Relaxed structures: LuW on amorphous HfO2

The learned potential PET-MAD made the oxide and the electrode by melting and quenching. DFT then relaxed the atoms toward forces of 0.1 eV/Å.

A periodic stack of oxide and electrode (Hf42Lu27O84W26), relaxed in r2SCAN:
179
Lattice="10.5 0 0 0 10.5 0 0 0 25.9892" pbc="T T T"
O 4.255 3.597 0.115
O 9.801 10.485 0.098
Hf 6.525 3.046 0.297
O 1.968 5.47 0.275
Hf 3.192 1.746 0.44
O 8.516 3.51 0.501
Hf 5.888 10.298 0.508
Hf 6.216 7.024 0.703
O 1.65 8.22 0.928
O 4.614 8.659 0.867
O 7.441 8.885 0.854
O 4.415 6.098 1.153
O 10.199 5.624 1.335
O 5.131 1.584 1.383
Hf 0.794 3.788 1.555
Hf 0.607 10.059 1.637
O 7.69 6.037 1.659
O 2.748 0.187 1.887
O 0.39 1.741 1.872
O 2.666 2.865 2.074
O 6.145 3.802 2.233
Hf 4.062 4.441 2.343
Hf 0.946 6.926 2.41
O 10.018 8.366 2.362
O 6.228 10.254 2.605
O 8.858 0.112 2.795
O 6.061 7.703 2.843
O 1.854 5.025 2.921
Hf 8.029 8.787 2.896
Hf 4.419 9.028 3.019
O 9.944 3.762 3.114
Hf 8.009 4.732 3.278
O 2.691 7.86 3.275
Hf 5.941 1.738 3.397
O 0.796 0.034 3.646
Hf 2.422 1.215 3.683
Hf 9.734 1.607 3.71
O 7.826 2.568 3.735
O 4.37 2.983 3.942
O 4.366 5.661 3.927
O 4.289 0.378 4.039
O 8.27 6.763 4.026
O 1.156 2.529 4.628
O 0.628 6.638 4.553
O 6.587 4.789 4.799
O 7.443 8.994 4.834
Hf 0.653 4.537 4.887
Hf 6.29 6.999 4.915
O 4.618 8.33 4.911
Hf 3.068 6.896 5.081
O 9.127 4.723 5.179
O 6.327 1.224 5.403
Hf 4.658 4.256 5.644
O 2.438 0.307 5.653
O 9.115 1.163 5.74
O 2.581 4.916 5.801
Hf 9.394 6.752 5.988
Lu 7.84 3.164 6.08
Hf 4.457 0.461 6.263
O 4.879 6.222 6.328
Hf 7.61 10.332 6.287
O 4.025 2.435 6.505
O 7.482 6.999 6.584
Lu 1.799 2.346 6.847
O 2.379 7.612 6.814
O 10.078 8.481 6.834
Hf 1.457 9.426 6.825
O 5.844 9.782 7.133
Lu 2.13 5.588 8.008
Lu 6.224 6.141 8.135
Lu 9.622 1.307 8.32
W 9.96 4.371 8.341
Lu 4.477 2.853 8.709
W 7.527 3.395 8.99
W 1.823 0.388 9.121
Lu 9.812 8.368 9.112
Lu 5.86 10.13 9.246
W 1.457 3.093 9.51
Lu 3.139 8.305 10.127
W 0.113 5.733 10.412
W 8.045 5.329 10.523
W 5.299 4.877 10.72
W 5.901 7.375 10.963
Lu 8.207 0.245 11.215
W 6.582 2.658 11.234
W 0.767 10.008 11.333
Lu 3.472 1.321 11.352
Lu 9.828 2.89 11.36
W 2.209 4.656 11.538
W 1.24 7.382 12.104
Lu 8.635 7.827 12.106
W 5.738 9.468 12.395
W 4.079 6.694 12.631
W 4.303 3.942 12.867
W 5.732 1.47 13.328
Lu 6.958 4.908 13.408
Lu 9.966 5.22 13.444
W 10.219 0.387 13.517
Lu 2.946 9.371 13.659
Lu 1.871 2.466 13.828
W 8.259 2.033 13.898
W 0.206 8.288 14.225
W 7.768 9.851 14.187
W 6.056 7.852 14.423
Lu 2.079 5.752 14.755
W 4.797 5.698 14.977
W 8.566 7.289 15.213
W 5.206 10.352 15.413
Lu 4.569 2.877 15.706
W 9.609 10.369 15.913
Lu 10.096 2.848 16.139
W 7.343 1.377 16.181
Lu 3.876 7.917 16.593
Lu 2.14 0.309 16.767
Lu 7.128 4.661 16.946
Lu 0.364 7.864 17.106
Lu 7.207 8.886 17.113
Lu 5.328 0.925 18.197
Lu 9.346 0.209 18.757
O 3.029 0.951 18.789
O 10.491 7.015 19.007
O 7.258 5.031 19.109
O 7.877 8.637 19.203
Hf 1.452 2.32 19.303
Hf 8.498 6.659 19.331
O 1.82 4.226 19.785
O 5.36 10.162 20.061
O 10.241 1.788 20.16
Hf 1.02 6.09 20.482
Hf 3.559 0.206 20.686
O 5.012 3.742 20.736
O 9.569 5.415 20.725
O 9.156 10.044 20.942
O 2.623 2.054 21.035
Hf 6.677 4.748 21.044
O 7.146 6.883 20.953
Hf 7.014 9.216 20.988
O 3.034 6.158 21.138
Hf 3.187 3.988 21.418
O 8.046 3.263 21.51
Hf 8.93 1.452 21.777
O 0.692 7.548 21.774
O 2.901 9.199 21.826
O 7.025 0.636 21.973
O 5.48 8.339 22.214
O 1.108 4.756 22.323
Hf 9.523 4.476 22.512
Hf 3.724 7.406 22.545
Hf 10.236 9.032 22.516
O 4.32 0.739 22.576
O 5.269 5.658 22.557
O 8.169 8.514 22.751
O 7.786 5.351 22.972
O 0.985 0.192 23.068
O 10.019 2.596 23.174
Hf 6.806 7.088 23.273
O 3.265 3.646 23.451
O 9.013 0.333 23.646
Hf 6.022 0.991 23.669
Hf 2.897 10.328 23.735
O 5.978 2.982 24.122
O 3.041 6.071 24.102
O 3.101 8.503 24.299
Hf 1.613 4.631 24.372
Hf 4.856 4.732 24.383
O 10.112 5.099 24.44
O 10.206 8.432 24.363
O 6.467 9.615 24.523
Hf 0.095 1.232 24.655
O 5.239 6.937 24.767
Hf 8.508 9.244 24.993
O 4.381 0.615 25.115
O 7.865 7.167 25.12
O 1.855 0.495 25.427
O 7.09 1.212 25.638
O 1.253 2.95 25.563
O 6.561 5.013 25.614
Hf 8.733 5.403 25.918
Hf 3.133 7.229 25.921

A periodic stack of oxide and electrode (Hf42Lu27O84W26), relaxed in r2SCAN:
179
Lattice="10.5 0 0 0 10.5 0 0 0 26.5111" pbc="T T T"
Hf 1.008 4.26 0.049
O 3.011 4.802 0.081
O 5.412 3.792 0.238
O 0.613 9.099 0.366
Hf 1.031 0.609 0.53
O 3.171 7.678 0.562
O 9.342 0.548 0.702
Hf 4.755 5.976 0.731
Hf 7.574 3.9 0.82
O 9.059 7.444 0.818
O 7.29 9.394 0.954
O 6.855 5.761 1.052
Hf 3.683 3.043 1.318
O 4.841 0.942 1.398
Hf 1.222 7.462 1.37
O 7.152 1.842 1.55
Hf 4.236 9.3 1.791
O 2.465 10.254 1.797
O 1.715 3.469 1.943
O 5.379 7.574 1.895
Hf 7.416 7.63 1.98
O 4.348 4.894 2.328
O 8.678 3.661 2.444
O 0.502 0.934 2.515
Hf 9.05 1.572 2.554
O 0.659 5.923 2.741
O 0.305 8.464 2.947
Hf 5.829 1.314 3.173
O 4.15 2.583 3.227
O 2.871 8.188 3.195
O 5.237 9.864 3.513
O 8.298 8.401 3.602
Hf 1.42 9.987 3.621
O 7.877 0.583 3.738
Hf 1.104 4.106 3.835
O 7.993 5.959 3.937
O 6.552 3.055 4.029
Hf 9.908 7.034 4.137
O 9.918 2.64 4.187
Hf 4.845 4.394 4.28
O 2.749 5.048 4.507
Hf 8.346 4.039 4.627
O 5.023 6.388 4.835
Hf 3.06 7.063 4.814
O 2.819 0.048 4.985
O 10.327 10.364 4.992
O 10.243 5.105 5.062
O 1.523 2.729 5.396
Hf 8.338 9.633 5.352
O 1.134 7.482 5.476
Hf 4.937 9.901 5.548
O 6.499 4.57 5.822
Hf 6.978 6.635 5.829
O 4.305 3.36 5.95
O 8.981 7.556 5.919
O 6.833 0.359 6.022
Hf 10.357 1.676 6.057
O 6.491 8.57 6.095
Hf 3.122 1.728 6.193
Hf 6.229 2.266 6.156
O 8.416 2.626 6.243
O 3.649 8.391 6.196
Lu 10.367 6.132 7.143
O 4.666 0.668 7.242
O 1.435 0.797 7.21
Lu 1.847 9.009 7.188
O 8.92 10.064 7.291
Lu 4.811 4.731 7.708
Lu 6.77 9.887 8.141
Lu 8.404 3.091 8.44
Lu 1.292 2.402 8.869
Lu 5.023 2.003 9.143
Lu 7.562 6.288 9.201
Lu 9.749 9.789 9.289
W 1.322 7.091 9.65
Lu 4.446 7.416 9.788
W 2.739 4.693 10.055
W 10.321 5.063 10.072
W 7.541 1.123 10.834
W 5.183 4.56 10.833
W 9.889 1.997 10.955
W 7.296 8.785 10.993
Lu 2.319 9.617 11.039
W 5.198 10.406 11.092
W 3.15 2.262 11.31
W 8.206 4.054 11.346
W 9.509 7.235 11.313
W 6.454 6.495 11.963
W 0.956 3.766 12.065
W 5.833 2.437 12.332
W 9.184 10.119 12.416
Lu 2.634 6.303 12.501
W 4.966 8.563 12.833
W 9.649 5.356 13.117
W 0.443 8.497 13.095
Lu 1.155 1.019 13.267
W 6.761 0.098 13.378
W 4.013 0.627 13.542
W 3.517 3.394 13.506
W 6.702 4.566 13.528
Lu 8.769 2.415 13.846
Lu 7.953 7.821 14.09
W 2.719 8.997 14.288
W 0.859 3.818 14.797
Lu 4.907 6.418 14.987
Lu 0.679 6.765 15.326
Lu 5.719 2.619 15.521
Lu 9.778 10.029 15.46
W 3.007 4.443 15.827
Lu 5.35 9.626 15.826
Lu 8.42 5.11 15.923
Lu 2.671 1.523 16.003
W 0.705 4.624 17.421
Lu 2.776 6.851 17.842
Lu 0.255 1.788 18.259
Lu 9.824 7.216 18.366
Lu 3.583 3.637 18.794
O 1.371 7.771 19.232
Lu 8.745 4.242 19.268
O 3.329 5.764 19.753
O 1.013 0.559 19.869
O 4.04 1.702 19.922
Hf 1.197 5.249 20.06
O 9.285 8.629 20.162
O 5.226 3.983 20.312
Hf 0.863 9.111 20.55
Hf 5.101 5.979 20.712
O 5.073 8.018 20.673
O 7.692 2.968 20.762
O 1.708 3.231 20.788
Hf 2.457 1.381 21.101
Hf 5.786 2.179 21.061
O 6.456 0.131 21.262
O 9.803 4.566 21.262
O 2.627 9.705 21.519
Hf 8.345 9.765 21.496
Hf 9.236 6.73 21.581
O 7.127 5.819 21.833
Hf 4.717 9.551 21.791
O 0.473 7.817 22.116
O 1.915 5.3 22.293
O 10.109 10.179 22.299
O 4.2 1.131 22.407
Hf 8.027 4.049 22.517
O 7.802 8.187 22.451
O 4.619 5.94 22.65
Hf 0.722 3.693 22.664
O 6.406 2.802 22.886
O 1.708 1.905 23.023
O 9.427 2.791 23.429
O 9.362 5.64 23.413
O 5.112 8.63 23.504
Hf 6.412 6.87 23.61
Hf 0.846 9.066 23.742
Hf 2.978 5.516 23.931
O 3.867 3.57 24.131
O 2.266 7.449 24.223
Hf 3.235 1.532 24.347
O 6.996 4.934 24.315
O 1.309 4.283 24.548
O 2.671 10.034 24.504
Hf 5.758 3.365 24.711
O 9.979 8.098 24.724
O 0.105 0.142 24.991
O 5.158 1.401 25.049
O 7.897 0.035 25.062
Hf 9.256 1.657 25.075
O 4.754 6.521 25.15
O 7.542 7.441 25.149
Hf 3.818 8.43 25.127
Hf 9.182 6.281 25.34
O 7.467 2.507 25.694
Hf 9.048 9.229 26.228
O 2.642 1.872 26.323
O 0.114 2.425 26.349
O 9.204 4.525 26.339
O 0.617 6.233 26.393
O 4.948 9.519 26.354
Hf 6.408 0.563 26.455

A periodic stack of oxide and electrode (Hf42Lu27O84W26), relaxed in r2SCAN:
179
Lattice="10.5 0 0 0 10.5 0 0 0 26.2703" pbc="T T T"
Hf 3.341 9.04 0.082
Hf 8.352 9.516 0.086
Hf 5.414 6.501 0.296
O 9.898 8.113 0.437
O 4.79 0.004 0.77
O 1.933 0.223 0.812
O 7.538 0.999 0.834
O 7.079 5.532 1.211
O 6.903 8.608 1.189
O 1.444 5.459 1.262
O 1.8 8.114 1.327
O 10.31 2.084 1.429
O 9.475 4.634 1.358
O 5.288 2.726 1.508
O 2.451 2.932 1.649
O 4.173 5.295 1.685
O 4.412 7.917 1.654
O 9.226 9.976 2.04
Hf 0.597 3.823 2.353
Hf 0.034 8.488 2.38
Hf 5.629 9.528 2.407
Hf 8.529 1.307 2.487
Hf 2.862 6.712 2.544
Hf 2.21 0.88 2.797
Hf 4.108 3.588 2.801
Hf 8.162 5.354 2.93
O 9.347 7.024 3.191
O 6.821 0.487 3.297
O 8.09 3.201 3.335
O 3.623 9.994 3.277
O 0.823 10.122 3.533
O 2.268 4.674 3.588
O 1.35 7.456 3.735
O 0.908 2.29 3.806
O 10.03 4.619 4.047
O 3.459 2.139 4.155
O 3.969 7.064 4.237
O 6.899 5.92 4.319
O 5.861 8.97 4.434
O 4.932 4.183 4.527
O 8.996 0.905 4.852
Hf 0.065 6.47 4.959
Hf 3.934 9.039 5.21
Hf 6.821 0.078 5.349
Hf 8.729 2.907 5.295
Hf 1.697 3.504 5.268
Hf 5.324 6.065 5.493
Hf 0.212 10.164 5.545
O 6.811 2.177 5.753
Hf 4.818 2.6 5.83
O 10.085 8.35 5.789
O 2.231 9.941 5.94
O 4.862 0.406 5.951
O 1.287 5.311 6.114
O 10.488 2.983 6.272
O 9.082 6.023 6.272
O 2.901 2.688 6.739
O 4.473 7.713 6.656
O 7.706 9.517 6.721
O 5.043 4.467 6.966
Hf 8.356 7.678 7.221
O 0.316 0.482 7.347
Lu 10.167 4.762 7.663
Lu 2.416 0.722 7.795
Lu 6.827 4.637 8.271
Lu 9.613 1.727 8.584
Lu 3.26 4.133 8.672
Lu 5.048 7.476 8.724
W 8.394 6.881 9.873
W 0.393 6.079 10.039
W 0.775 3.495 10.425
Lu 0.464 9.038 10.38
Lu 7.694 9.751 10.496
Lu 5.531 2.095 10.585
W 2.047 1.288 10.701
W 2.873 6.244 10.729
W 5.255 5.07 10.876
W 9.945 1.266 11.346
Lu 3.825 9.418 11.349
Lu 8.416 4.268 11.529
W 6.334 7.205 11.471
W 9.012 7.384 12.301
W 0.85 5.483 12.435
Lu 2.927 3.508 12.499
W 7.683 1.578 12.985
W 1.752 0.442 13.1
W 5.748 3.641 13.118
W 9.51 9.992 13.143
W 4.556 1.151 13.239
Lu 3.963 6.566 13.418
Lu 1.183 8.038 13.62
Lu 6.496 9.286 13.597
Lu 10.413 2.732 13.839
W 6.921 6.077 13.761
W 9.587 5.577 14.387
W 3.491 9.812 14.717
W 7.623 3.522 14.883
W 1.577 5.159 15.048
W 8.835 8.186 15.069
W 8.347 0.771 15.301
W 5.884 1.334 15.395
Lu 2.689 2.252 15.678
Lu 4.817 4.485 15.72
Lu 0.616 10.205 15.955
W 7.706 5.945 16.219
W 2.632 7.766 16.198
Lu 5.437 7.735 16.286
W 0.267 7.041 16.416
Lu 9.864 3.923 17.146
Lu 7.703 9.736 17.534
Lu 4.056 10.493 17.585
Lu 6.985 2.43 17.888
Lu 2.475 5.242 18.273
Lu 5.897 5.336 18.651
Hf 1.631 8.283 18.745
Lu 8.867 7.065 18.781
O 8.346 9.044 19.44
O 2.896 9.788 19.409
O 9.172 3.256 19.494
O 1.838 6.632 19.818
O 4.587 1.14 19.851
Hf 2.45 1.589 19.851
O 2.474 3.587 19.851
O 6.494 3.567 19.888
O 0.61 0.993 20.053
O 7.512 1.016 20.057
O 7.168 6.234 20.135
O 4.35 5.663 20.189
O 5.761 8.489 20.337
Hf 9.405 1.632 20.687
Hf 8.384 4.651 20.812
Hf 4.328 9.754 20.868
Hf 5.965 2.045 21.116
Hf 7.646 9.393 21.236
Hf 0.286 6.949 21.28
Hf 3.11 4.604 21.548
Hf 5.595 6.677 21.475
O 1.138 8.65 21.823
O 2.954 0.543 21.927
O 8.995 7.972 21.951
O 5.887 0.058 22.057
O 4.388 2.997 22.143
O 9.549 2.926 22.241
O 1.532 5.635 22.233
O 8.688 0.4 22.307
O 6.995 5.367 22.44
O 9.546 5.522 22.373
O 4.008 8.557 22.484
O 1.893 3.215 22.701
O 6.601 8.031 22.686
O 6.914 2.68 22.818
O 4.476 5.527 22.814
Hf 2.216 9.424 23.21
Hf 0.36 4.312 23.439
Hf 8.187 6.863 23.537
Hf 3.086 1.843 23.64
Hf 5.754 4.21 23.829
Hf 8.409 1.729 23.909
Hf 5.696 9.378 23.966
O 1.422 0.604 24.109
O 3.877 10.327 24.485
O 6.802 0.418 24.708
O 4.702 2.511 24.691
O 7.814 8.45 24.758
O 9.753 3.174 24.865
O 1.562 5.225 24.893
O 6.926 5.771 24.909
O 9.598 5.995 24.928
O 1.897 8.35 24.925
O 9.474 0.493 25.291
O 2.108 2.736 25.317
O 7.181 3.124 25.34
O 4.958 8.091 25.346
O 4.646 4.961 25.467
Hf 0.702 1.384 25.91
Hf 8.377 4.661 25.967
Hf 0.947 6.88 25.956
Hf 5.789 1.637 26.216
Hf 2.867 4.462 26.244
